Relaxed crystal structures

La2MnGaO6 (P21/c), relaxed in PBE:
{"group": "P2_1/n", "cell": {"a": 5.497, "b": 5.517, "c": 8.186, "beta": 88.65}, "sites": [["La", "4e", 0.99, 0.0338, 0.2474], ["Ga", "2b", 0.5, 0, 0], ["Mn", "2c", 0, 0.5, 0], ["O", "4e", 0.0807, 0.4839, 0.2673], ["O", "4e", 0.7243, 0.2898, 0.0462], ["O", "4e", 0.2084, 0.2221, 0.9575]]}

La2CoFeO6 (R-3), relaxed in PBE:
{"group": "R-3", "cell": {"a": 5.519, "c": 13.231}, "sites": [["La", "6c", 0, 0, 0.2491], ["Co", "3a", 0, 0, 0], ["Fe", "3b", 0, 0, 0.5], ["O", "18f", 0.5605, 0.0054, 0.2511]]}

La2MnFeO6 (P21/c), relaxed in PBE:
{"group": "P2_1/n", "cell": {"a": 5.53, "b": 5.548, "c": 7.807, "beta": 89.92}, "sites": [["La", "4e", 0.9937, 0.0349, 0.2502], ["Fe", "2b", 0.5, 0, 0], ["Mn", "2c", 0, 0.5, 0], ["O", "4e", 0.0671, 0.4899, 0.2439], ["O", "4e", 0.7245, 0.2882, 0.036], ["O", "4e", 0.2106, 0.2236, 0.9641]]}

LaBiMn2O6 (R3), relaxed in PBE:
{"group": "R3", "cell": {"a": 5.608, "c": 13.567}, "sites": [["Bi", "3a", 0, 0, 0.288], ["La", "3a", 0, 0, 0.7686], ["Mn", "3a", 0, 0, 0.0118], ["Mn", "3a", 0, 0, 0.5155], ["O", "9b", 0.5676, -0.001, 0.2604], ["O", "9b", 0.4404, 1.0182, 0.7544]]}

La2FeCrO6 (R-3), relaxed in PBE:
{"group": "R-3", "cell": {"a": 5.591, "c": 13.39}, "sites": [["La", "6c", 0, 0, 0.2494], ["Cr", "3a", 0, 0, 0], ["Fe", "3b", 0, 0, 0.5], ["O", "18f", 0.5732, 0.0074, 0.2509]]}
